Relaxed structures from a DFT study of Cr on Zr's site in ZrO2 (P21/c)

They can include metastable forms and reference structures, such as a clean host or a free molecule. Learned potentials proposed many of the starting structures, and made any amorphous part.

The perfect supercell (192 O and 96 Zr atoms), relaxed in HSE06:
288
Lattice="12.0302 0 -10.5408 -14.5985 -5.2249 -5.2313 -8.5834 10.4497 -10.5017" pbc="T T T"
Zr -10.243 5.447 -24.748
O -6.655 6.568 -23.778
O -11.357 3.882 -23.518
O -9.477 6.124 -22.858
O -4.323 6.124 -22.867
Zr -12.922 5.002 -22.539
Zr -7.768 5.002 -22.549
Zr -5.521 7.615 -22.127
O -8.966 3.512 -21.809
O -1.932 6.495 -21.158
O -7.086 1.27 -21.148
O -7.086 6.495 -21.148
O -11.788 3.955 -20.888
O -6.634 3.955 -20.898
O -1.481 9.18 -20.908
O -9.907 1.713 -20.227
O -4.754 1.713 -20.237
O -9.907 6.938 -20.227
O -4.754 6.938 -20.237
O 0.399 6.938 -20.247
Zr -13.352 2.835 -19.908
Zr -8.199 2.835 -19.918
Zr -3.046 2.835 -19.928
Zr -3.046 8.06 -19.928
Zr 2.108 8.06 -19.938
Zr -5.952 0.222 -19.497
Zr -16.259 5.447 -19.478
Zr -11.105 5.447 -19.487
Zr -5.952 5.447 -19.497
Zr -0.798 5.447 -19.507
O -14.55 4.325 -19.169
O -9.397 4.325 -19.178
O -4.243 4.325 -19.188
O 0.91 9.55 -19.198
O -7.517 1.343 -18.518
O -2.363 1.343 -18.527
O -12.67 6.568 -18.508
O -7.517 6.568 -18.518
O -2.363 6.568 -18.527
O 2.79 6.568 -18.537
O -7.065 -1.343 -18.268
O -12.219 3.882 -18.258
O -7.065 3.882 -18.268
O -1.912 3.882 -18.277
O -1.912 9.107 -18.277
O -17.372 3.882 -18.248
O -10.338 0.9 -17.597
O -5.185 0.9 -17.607
O -0.032 0.9 -17.617
O -15.492 6.124 -17.587
O -10.338 6.124 -17.597
O -5.185 6.124 -17.607
O -0.032 6.124 -17.617
O 5.122 6.124 -17.626
Zr -8.63 -0.223 -17.288
Zr -3.476 -0.223 -17.298
Zr -18.937 5.002 -17.268
Zr -13.783 5.002 -17.278
Zr -8.63 5.002 -17.288
Zr -3.476 5.002 -17.298
Zr 1.677 5.002 -17.308
Zr -11.536 2.39 -16.857
Zr -6.383 2.39 -16.867
Zr -1.229 2.39 -16.877
Zr -11.536 7.615 -16.857
Zr -6.383 7.615 -16.867
Zr -1.229 7.615 -16.877
Zr 3.924 7.615 -16.886
O -4.674 -1.713 -16.558
O -4.674 3.512 -16.558
O 0.479 3.512 -16.568
O -4.674 8.737 -16.558
O 0.479 8.737 -16.568
O -14.981 3.512 -16.538
O -9.828 3.512 -16.548
O -2.794 -3.955 -15.897
O -13.101 1.27 -15.878
O -7.947 1.27 -15.887
O -2.794 1.27 -15.897
O 2.359 1.27 -15.907
O -13.101 6.495 -15.878
O -7.947 6.495 -15.887
O -2.794 6.495 -15.897
O 2.359 6.495 -15.907
O 2.811 3.955 -15.657
O -7.496 -1.27 -15.637
O -2.343 -1.27 -15.647
O -17.803 3.955 -15.618
O -12.649 3.955 -15.627
O -7.496 3.955 -15.637
O -2.343 3.955 -15.647
O -7.496 9.18 -15.637
O -2.343 9.18 -15.647
O -5.616 -3.512 -14.976
O -0.462 -3.512 -14.986
O -15.923 1.713 -14.957
O -10.769 1.713 -14.967
O -5.616 1.713 -14.976
O -0.462 1.713 -14.986
O 4.691 1.713 -14.996
O -15.923 6.938 -14.957
O -10.769 6.938 -14.967
O -5.616 6.938 -14.976
O -0.462 6.938 -14.986
Zr -9.061 -2.39 -14.658
Zr -3.907 -2.39 -14.667
Zr 1.246 -2.39 -14.677
Zr -9.061 2.835 -14.658
Zr -3.907 2.835 -14.667
Zr 1.246 2.835 -14.677
Zr 6.399 2.835 -14.687
Zr -9.061 8.06 -14.658
Zr -3.907 8.06 -14.667
Zr -19.368 2.835 -14.638
Zr -14.214 2.835 -14.648
Zr 3.493 0.223 -14.256
Zr 3.493 5.447 -14.256
Zr -11.967 0.222 -14.227
Zr -6.813 0.223 -14.237
Zr -1.66 0.223 -14.246
Zr -17.12 5.447 -14.217
Zr -11.967 5.447 -14.227
Zr -6.813 5.447 -14.237
Zr -1.66 5.447 -14.246
O -10.258 -0.9 -13.918
O -5.105 -0.9 -13.928
O 0.048 -0.9 -13.937
O -20.565 4.325 -13.898
O -15.412 4.325 -13.908
O -10.258 4.325 -13.918
O -5.105 4.325 -13.928
O 0.048 4.325 -13.937
O 5.202 4.325 -13.947
O -5.105 9.55 -13.928
O -3.225 -3.882 -13.267
O -8.378 1.343 -13.257
O -3.225 1.343 -13.267
O 1.929 1.343 -13.277
O 7.082 1.343 -13.286
O -8.378 6.568 -13.257
O -3.225 6.568 -13.267
O 1.929 6.568 -13.277
O -13.532 1.343 -13.247
O -13.532 6.568 -13.247
O -13.08 -1.343 -12.997
O -7.927 -1.343 -13.007
O -2.773 -1.343 -13.017
O 2.38 -1.343 -13.027
O -18.234 3.882 -12.987
O -13.08 3.882 -12.997
O -7.927 3.882 -13.007
O -2.773 3.882 -13.017
O 2.38 3.882 -13.027
O -7.927 9.107 -13.007
O -0.893 0.9 -12.356
O 4.26 0.9 -12.366
O 9.414 0.9 -12.375
O -0.893 6.124 -12.356
O -6.047 -4.325 -12.346
O -16.353 0.9 -12.327
O -11.2 0.9 -12.336
O -6.047 0.9 -12.346
O -11.2 6.124 -12.336
O -6.047 6.124 -12.346
Zr 5.969 -0.222 -12.057
Zr -14.645 -0.223 -12.018
Zr -9.492 -0.223 -12.027
Zr -4.338 -0.223 -12.037
Zr 0.815 -0.223 -12.047
Zr -14.645 5.002 -12.018
Zr -9.492 5.002 -12.027
Zr -4.338 5.002 -12.037
Zr 0.815 5.002 -12.047
Zr -7.244 -2.835 -11.606
Zr -2.091 -2.835 -11.616
Zr -17.551 2.39 -11.587
Zr -12.398 2.39 -11.596
Zr -7.244 2.39 -11.606
Zr -2.091 2.39 -11.616
Zr 3.062 2.39 -11.626
Zr 8.216 2.39 -11.636
Zr -12.398 7.615 -11.596
Zr -7.244 7.615 -11.606
Zr -2.091 7.615 -11.616
O -10.689 -1.713 -11.287
O -5.536 -1.713 -11.297
O -0.382 -1.713 -11.307
O 4.771 -1.713 -11.317
O -15.843 3.512 -11.278
O -10.689 3.512 -11.287
O -5.536 3.512 -11.297
O -0.382 3.512 -11.307
O 4.771 3.512 -11.317
O -10.689 8.737 -11.287
O -5.536 8.737 -11.297
O 6.651 1.27 -10.656
O -8.809 -3.955 -10.627
O -3.656 -3.955 -10.636
O -13.963 1.27 -10.617
O -8.809 1.27 -10.627
O -3.656 1.27 -10.636
O 1.498 1.27 -10.646
O -8.809 6.495 -10.627
O -3.656 6.495 -10.636
O -13.511 -1.27 -10.367
O -8.358 -1.27 -10.377
O -3.204 -1.27 -10.386
O 1.949 -1.27 -10.396
O -13.511 3.955 -10.367
O -8.358 3.955 -10.377
O -3.204 3.955 -10.386
O 1.949 3.955 -10.396
O -8.358 9.18 -10.377
O -11.631 -3.512 -9.706
O -6.477 -3.512 -9.716
O -11.631 1.713 -9.706
O -6.477 1.713 -9.716
O -1.324 1.713 -9.726
O 3.829 1.713 -9.735
O -6.477 6.938 -9.716
Zr -15.076 -2.39 -9.387
Zr -9.922 -2.39 -9.397
Zr -4.769 -2.39 -9.407
Zr 0.384 -2.39 -9.417
Zr -9.922 2.835 -9.397
Zr -4.769 2.835 -9.407
Zr 0.384 2.835 -9.417
Zr -12.829 0.222 -8.966
Zr -7.675 0.223 -8.976
Zr -2.522 0.223 -8.986
Zr 2.632 0.223 -8.996
Zr 7.785 0.223 -9.005
Zr -7.675 5.447 -8.976
Zr -2.522 5.447 -8.986
O -11.12 -0.9 -8.657
O -5.967 -0.9 -8.667
O -0.813 -0.9 -8.677
O 4.34 -0.9 -8.687
O -11.12 4.325 -8.657
O -5.967 4.325 -8.667
O -0.813 4.325 -8.677
O -16.274 -0.9 -8.647
O -9.24 -3.882 -7.996
O -9.24 1.343 -7.996
O -4.087 1.343 -8.006
O 1.067 1.343 -8.016
O 6.22 1.343 -8.026
O -4.087 6.568 -8.006
O -3.635 -1.343 -7.756
O 1.518 -1.343 -7.766
O -3.635 3.882 -7.756
O -13.942 -1.343 -7.737
O -8.789 -1.343 -7.746
O -8.789 3.882 -7.746
O -12.062 -4.325 -7.076
O -6.908 0.9 -7.086
O -1.755 0.9 -7.095
O 3.398 0.9 -7.105
Zr -10.353 -0.223 -6.767
Zr -5.2 -0.223 -6.777
Zr -0.047 -0.222 -6.786
Zr 5.107 -0.222 -6.796
Zr -5.2 5.002 -6.777
Zr -2.953 2.39 -6.355
Zr 2.201 2.39 -6.365
Zr -13.259 -2.835 -6.336
Zr -8.106 -2.835 -6.346
Zr -8.106 2.39 -6.346
O -11.551 -1.713 -6.027
O -6.398 -1.713 -6.037
O -1.244 -1.713 -6.046
O -6.398 3.512 -6.037
O -1.244 3.512 -6.046
O -9.671 -3.955 -5.366
O -4.517 1.27 -5.376
O 0.636 1.27 -5.386
O -9.219 -1.27 -5.116
O -4.066 -1.27 -5.126
O -4.066 3.955 -5.126
O -2.186 1.713 -4.465
Zr -5.631 -2.39 -4.146
Zr -3.383 0.223 -3.725
Zr 1.77 0.223 -3.735
O -6.828 -0.9 -3.406
O -1.675 -0.9 -3.416
O 0.205 1.343 -2.755
O -4.497 -1.343 -2.495
Zr -0.908 -0.222 -1.526

A periodic cell (1 Cr, 96 O and 47 Zr atoms, net moment 2 μB), relaxed in HSE06:
144
Lattice="-4.2917 -10.4497 -5.2508 4.2917 -10.4497 5.2508 -11.1685 5.2249 5.2802" pbc="T T T"
Zr -3.398 -10.255 -3.752
O -4.949 -9.107 -2.739
O -4.48 -6.564 -2.498
O -4.513 -11.776 -2.44
O -2.584 -4.275 -1.866
O -2.608 -14.776 -1.838
O -7.764 -9.538 -1.839
O -2.61 -9.544 -1.843
Zr -6.066 -10.668 -1.5
Zr -6.052 -5.457 -1.525
Zr -3.81 -13.288 -1.089
Zr -8.963 -8.058 -1.089
Zr -3.803 -8.066 -1.104
O -2.104 -17.398 -0.796
O -7.269 -12.153 -0.764
O -2.104 -12.164 -0.785
O -12.415 -6.928 -0.763
O -7.254 -6.931 -0.774
O -2.108 -6.915 -0.784
O -0.234 -19.724 -0.132
O -5.372 -14.418 -0.117
O -0.216 -14.413 -0.132
O -10.517 -9.18 -0.114
O -5.367 -9.176 -0.111
O -0.238 -9.17 -0.139
O -10.526 -3.958 -0.115
O -0.229 -3.966 -0.13
O -5.342 -3.934 -0.147
O -10.075 -6.497 0.134
O -4.925 -6.478 0.137
O -4.935 -11.725 0.159
O -3.002 -3.461 0.717
O -3.037 -13.966 0.796
O -8.186 -8.747 0.796
O -3.035 -8.733 0.794
O -13.356 -3.537 0.8
O -8.182 -3.52 0.79
Zr -1.321 -18.11 1.089
Zr -6.5 -12.848 1.12
Zr -1.34 -12.837 1.096
Zr -11.641 -7.619 1.116
Zr -6.483 -7.607 1.117
Zr -1.337 -7.599 1.096
Zr -11.667 -2.393 1.102
Zr -6.486 -2.381 1.106
Zr -1.272 -2.352 1.126
Zr -4.229 -15.464 1.535
Zr 0.909 -15.46 1.511
Zr -9.393 -10.234 1.538
Zr -4.246 -10.223 1.538
Zr 0.873 -10.212 1.476
Zr -9.397 -5.002 1.536
Zr -4.217 -4.961 1.505
Zr 0.924 -4.997 1.516
Zr -4.239 0.22 1.533
O -2.524 -16.594 1.84
O -2.524 -11.341 1.841
O -2.528 -6.1 1.827
O -7.691 -0.9 1.846
O -2.528 -0.899 1.84
O -7.692 -11.361 1.861
O -12.817 -6.128 1.869
O -7.692 -6.134 1.859
O -5.801 -14.338 2.51
O -0.638 -14.318 2.501
O -10.957 -9.118 2.519
O -5.802 -9.101 2.518
O -0.601 -9.097 2.513
O -10.956 -3.879 2.513
O -5.795 -3.876 2.491
O -0.635 -3.86 2.501
O -5.806 1.349 2.505
O -0.19 -11.774 2.75
O -5.362 -17.011 2.752
O -10.517 -11.814 2.77
O -5.358 -11.793 2.774
O -10.494 -6.572 2.769
O -5.351 -6.553 2.772
O -0.211 -6.56 2.755
O -10.517 -1.328 2.771
O -5.36 -1.335 2.757
O -8.631 -14.765 3.412
O -3.463 -14.774 3.414
O 1.792 -9.554 3.364
O -8.624 -9.542 3.426
O -3.463 -9.535 3.417
O -8.621 -4.313 3.416
O -3.452 -4.285 3.382
O -8.632 0.919 3.423
Zr -6.929 -15.9 3.736
Zr -12.068 -10.682 3.745
Zr -1.769 -10.668 3.736
Zr -12.081 -5.448 3.732
Zr -6.924 -5.448 3.74
Zr -1.77 -5.44 3.727
Zr -6.94 -0.207 3.739
Zr -6.939 -10.696 3.757
Zr -12.066 -0.217 3.753
Zr 0.495 -13.27 4.118
Zr -9.895 -13.358 4.177
Zr -4.673 -13.289 4.161
Zr -9.822 -8.063 4.165
Zr -4.681 -8.059 4.164
Zr 0.488 -8.041 4.163
Zr -9.826 -2.828 4.157
Zr -4.678 -2.829 4.162
Zr -9.866 2.443 4.201
O 2.335 -11.995 4.368
O -8.146 -12.17 4.486
O -2.959 -12.155 4.47
O -8.13 -6.914 4.507
O -2.973 -6.915 4.474
O -8.127 -1.706 4.477
O -1.082 -9.179 5.123
O -6.242 -3.96 5.131
O -6.246 -9.18 5.15
O -10.95 -11.744 5.401
O -5.794 -11.725 5.395
O -0.611 -11.715 5.37
O -10.945 -6.49 5.393
O -5.796 -6.509 5.429
O -0.619 -6.513 5.373
O -10.938 -1.273 5.402
O -5.794 -1.273 5.392
O -10.796 3.799 5.582
O -3.898 -8.747 6.035
O 1.244 -8.746 6.019
O -9.069 -3.523 6.038
O -3.913 -3.533 6.041
O -9.02 1.666 6.044
O -9.057 -8.741 6.053
Zr -7.357 -7.622 6.389
Zr -2.207 -7.612 6.362
Zr -7.358 -2.396 6.373
Zr -5.104 -10.219 6.801
Zr -5.143 -4.998 6.816
O -8.557 -11.348 7.115
O -3.434 -6.155 7.121
O -8.611 -6.14 7.13
O -8.561 -0.92 7.12
O -6.658 -9.073 7.777
O -6.73 -3.901 7.759
O -6.368 -6.476 8.098
Cr -7.989 -5.47 8.769

A periodic cell (1 Cr, 96 O and 47 Zr atoms, charge -1, net moment 3 μB), relaxed in HSE06:
144
Lattice="-4.2917 -10.4497 -5.2508 4.2917 -10.4497 5.2508 -11.1685 5.2249 5.2802" pbc="T T T"
Zr -3.388 -10.227 -3.729
O -4.949 -9.11 -2.746
O -4.505 -11.793 -2.475
O -4.499 -6.574 -2.491
O -2.621 -14.779 -1.833
O -7.767 -9.541 -1.829
O -2.616 -9.548 -1.835
O -2.634 -4.337 -1.83
Zr -6.063 -10.673 -1.505
Zr -6.057 -5.447 -1.517
Zr -3.818 -13.288 -1.09
Zr -8.97 -8.056 -1.086
Zr -3.803 -8.054 -1.091
O -2.102 -17.404 -0.798
O -7.266 -12.162 -0.774
O -2.11 -12.159 -0.783
O -12.382 -6.939 -0.761
O -7.259 -6.933 -0.771
O -2.094 -6.935 -0.788
O -0.211 -19.647 -0.13
O -5.379 -14.413 -0.117
O -0.244 -14.411 -0.131
O -10.529 -9.18 -0.111
O -5.375 -9.179 -0.11
O -0.211 -9.189 -0.134
O -5.382 -3.958 -0.115
O -0.23 -3.955 -0.122
O -10.526 -3.944 -0.107
O -4.937 -11.723 0.146
O -10.065 -6.488 0.15
O -4.928 -6.497 0.145
O -3.048 -13.964 0.796
O -8.198 -8.74 0.801
O -3.039 -8.743 0.795
O -13.349 -3.513 0.817
O -8.201 -3.508 0.81
O -3.054 -3.52 0.798
Zr -1.333 -18.073 1.099
Zr -6.514 -12.853 1.117
Zr -1.34 -12.839 1.108
Zr -11.65 -7.61 1.117
Zr -6.498 -7.61 1.121
Zr -1.32 -7.629 1.103
Zr -11.645 -2.377 1.122
Zr -6.504 -2.372 1.124
Zr -1.348 -2.394 1.117
Zr -4.245 -15.458 1.533
Zr 0.919 -15.441 1.518
Zr 1 -10.288 1.519
Zr -9.405 -10.228 1.539
Zr -4.251 -10.223 1.545
Zr -9.394 -5 1.549
Zr -4.249 -5.001 1.542
Zr 0.913 -4.993 1.515
Zr -4.245 0.222 1.535
O -2.536 -16.584 1.84
O -2.545 -11.353 1.847
O -2.535 -6.136 1.845
O -7.698 -11.353 1.852
O -12.845 -6.12 1.864
O -7.693 -6.129 1.869
O -7.707 -0.887 1.853
O -2.545 -0.906 1.859
O -5.797 -14.33 2.511
O -0.664 -14.335 2.501
O -10.974 -9.109 2.519
O -5.817 -9.1 2.522
O -0.632 -9.128 2.495
O -10.958 -3.87 2.521
O -5.811 -3.878 2.522
O -0.655 -3.888 2.507
O -5.808 1.348 2.506
O -5.349 -17.015 2.762
O -10.511 -11.785 2.774
O -5.368 -11.79 2.772
O -0.204 -11.803 2.752
O -10.517 -6.564 2.775
O -5.364 -6.559 2.783
O -0.202 -6.582 2.752
O -10.517 -1.32 2.776
O -5.365 -1.337 2.765
O -3.475 -14.775 3.425
O -8.59 -14.732 3.426
O -8.645 -9.554 3.42
O 1.703 -9.578 3.387
O -3.486 -9.545 3.429
O -8.638 -4.336 3.448
O -3.471 -4.325 3.421
O -8.635 0.918 3.432
Zr -6.924 -15.888 3.74
Zr -6.936 -10.669 3.749
Zr -1.77 -10.663 3.724
Zr -1.768 -5.462 3.731
Zr -12.072 -0.189 3.746
Zr -6.941 -0.22 3.73
Zr -12.081 -10.681 3.752
Zr -6.929 -5.462 3.781
Zr -12.077 -5.445 3.757
Zr 0.492 -8.09 4.131
Zr -9.828 -13.297 4.168
Zr -4.673 -13.277 4.165
Zr 0.476 -13.286 4.156
Zr -9.851 -8.074 4.172
Zr -4.711 -8.046 4.193
Zr -9.834 -2.831 4.174
Zr -4.679 -2.847 4.174
Zr -9.845 2.425 4.151
O -2.965 -12.162 4.473
O 2.179 -12.173 4.479
O -8.13 -12.15 4.493
O -8.134 -6.966 4.48
O -2.983 -6.931 4.479
O -8.123 -1.712 4.48
O -6.31 -9.158 5.147
O -1.083 -9.18 5.124
O -6.246 -3.968 5.147
O -10.948 -11.721 5.406
O -5.795 -11.695 5.396
O -0.639 -11.716 5.386
O -10.945 -6.511 5.401
O -5.831 -6.535 5.429
O -0.635 -6.503 5.378
O -10.934 -1.27 5.405
O -5.793 -1.274 5.393
O -10.961 3.933 5.449
O 1.253 -8.754 6.028
O -9.077 -8.747 6.045
O -3.914 -8.74 6.045
O -3.916 -3.526 6.049
Cr -7.453 -7.711 6.133
O -9.051 -3.517 6.057
O -9.062 1.717 6.066
Zr -2.203 -7.61 6.358
Zr -7.348 -2.391 6.376
Zr -5.162 -10.165 6.81
Zr -5.149 -5.057 6.81
O -8.55 -11.343 7.114
O -8.467 -6.199 7.079
O -3.384 -6.121 7.102
O -8.552 -0.901 7.11
O -6.677 -9.02 7.765
O -6.668 -3.861 7.771
O -6.065 -6.423 8.184
Zr -7.751 -5.508 8.972

A periodic cell (1 Cr, 96 O and 47 Zr atoms, charge -1, net moment 3 μB), relaxed in HSE06:
144
Lattice="-4.2917 -10.4497 -5.2508 4.2917 -10.4497 5.2508 -11.1685 5.2249 5.2802" pbc="T T T"
Zr -3.398 -10.262 -3.747
O -4.951 -9.107 -2.739
O -4.485 -6.567 -2.492
O -4.513 -11.771 -2.448
O -2.61 -14.774 -1.831
O -2.615 -9.555 -1.832
O -7.772 -9.54 -1.819
O -2.603 -4.32 -1.841
Zr -6.069 -10.671 -1.499
Zr -6.037 -5.432 -1.513
Zr -3.819 -13.285 -1.096
Zr -8.96 -8.053 -1.08
Zr -3.807 -8.069 -1.102
O -2.103 -17.393 -0.784
O -7.273 -12.157 -0.758
O -2.106 -12.166 -0.783
O -12.398 -6.941 -0.766
O -7.251 -6.925 -0.769
O -2.104 -6.937 -0.788
O -0.23 -19.717 -0.134
O -5.38 -14.403 -0.115
O -0.219 -14.417 -0.127
O -10.516 -9.181 -0.107
O -5.377 -9.175 -0.109
O -0.234 -9.177 -0.128
O -10.529 -3.96 -0.107
O -0.221 -3.977 -0.127
O -5.352 -3.933 -0.121
O -10.072 -6.495 0.147
O -4.921 -6.48 0.139
O -4.939 -11.721 0.158
O -3.045 -13.965 0.797
O -8.193 -8.737 0.812
O -3.051 -8.734 0.801
O -13.358 -3.531 0.814
O -8.192 -3.517 0.804
O -3.018 -3.484 0.77
Zr -1.332 -18.097 1.099
Zr -6.503 -12.849 1.125
Zr -1.338 -12.841 1.109
Zr -11.645 -7.623 1.123
Zr -6.484 -7.606 1.118
Zr -1.342 -7.606 1.104
Zr -11.663 -2.393 1.115
Zr -6.48 -2.388 1.109
Zr -1.303 -2.329 1.075
Zr -4.231 -15.459 1.538
Zr 0.905 -15.456 1.526
Zr -9.397 -10.232 1.548
Zr -4.251 -10.226 1.544
Zr 0.888 -10.212 1.525
Zr -9.399 -5.003 1.547
Zr -4.231 -4.969 1.517
Zr 0.911 -4.99 1.521
Zr -4.242 0.226 1.538
O -2.522 -16.579 1.847
O -2.541 -11.353 1.848
O -2.532 -6.106 1.834
O -7.69 -0.898 1.849
O -7.692 -11.352 1.864
O -12.812 -6.123 1.872
O -7.69 -6.127 1.863
O -2.541 -0.889 1.862
O -5.802 -14.337 2.516
O -0.641 -14.323 2.499
O -10.956 -9.117 2.526
O -5.811 -9.104 2.521
O -0.673 -9.101 2.501
O -10.959 -3.881 2.523
O -5.806 -3.879 2.512
O -0.64 -3.865 2.503
O -5.809 1.35 2.512
O -5.358 -17.013 2.766
O -10.517 -11.817 2.777
O -5.365 -11.796 2.779
O -0.206 -11.776 2.752
O -10.494 -6.573 2.784
O -5.356 -6.561 2.771
O -0.21 -6.566 2.757
O -10.514 -1.338 2.776
O -5.362 -1.34 2.767
O -8.636 -14.773 3.427
O -3.466 -14.771 3.426
O -8.633 -9.553 3.445
O -3.481 -9.549 3.429
O 1.662 -9.539 3.397
O -8.627 -4.322 3.434
O -3.47 -4.305 3.412
O -8.635 0.913 3.429
Zr -6.927 -15.902 3.744
Zr -1.769 -10.67 3.739
Zr -1.766 -5.44 3.73
Zr -6.939 -0.209 3.742
Zr -12.075 -10.685 3.754
Zr -6.937 -10.69 3.765
Zr -12.079 -5.452 3.751
Zr -6.924 -5.452 3.75
Zr -12.068 -0.222 3.758
Zr 0.489 -8.07 4.15
Zr -9.884 -13.347 4.191
Zr -4.674 -13.288 4.17
Zr 0.572 -13.223 4.152
Zr -9.824 -8.06 4.183
Zr -4.683 -8.061 4.17
Zr -9.832 -2.833 4.172
Zr -4.682 -2.835 4.175
Zr -9.871 2.443 4.192
O 2.272 -12.087 4.431
O -8.138 -12.176 4.489
O -2.968 -12.158 4.478
O -8.12 -6.933 4.501
O -2.971 -6.928 4.469
O -8.125 -1.708 4.482
O -1.093 -9.176 5.131
O -6.246 -3.962 5.15
O -6.243 -9.185 5.155
O -10.946 -11.742 5.409
O -5.795 -11.726 5.402
O -0.628 -11.707 5.385
O -10.946 -6.498 5.408
O -5.791 -6.505 5.413
O -0.638 -6.488 5.388
O -10.941 -1.277 5.407
O -5.796 -1.271 5.402
O -10.785 3.81 5.567
O -3.904 -8.737 6.049
O -9.068 -8.725 6.081
O 1.229 -8.724 6.052
O -9.073 -3.507 6.052
O -3.921 -3.522 6.062
O -9.019 1.669 6.058
Zr -7.358 -7.6 6.414
Zr -2.2 -7.609 6.362
Zr -7.365 -2.392 6.379
Zr -5.106 -10.218 6.806
Zr -5.14 -5.019 6.825
O -8.553 -11.35 7.113
O -8.563 -6.096 7.112
O -3.41 -6.133 7.111
O -8.559 -0.913 7.125
O -6.674 -9.095 7.781
O -6.739 -3.904 7.778
O -6.26 -6.528 8.061
Cr -7.883 -5.351 8.765
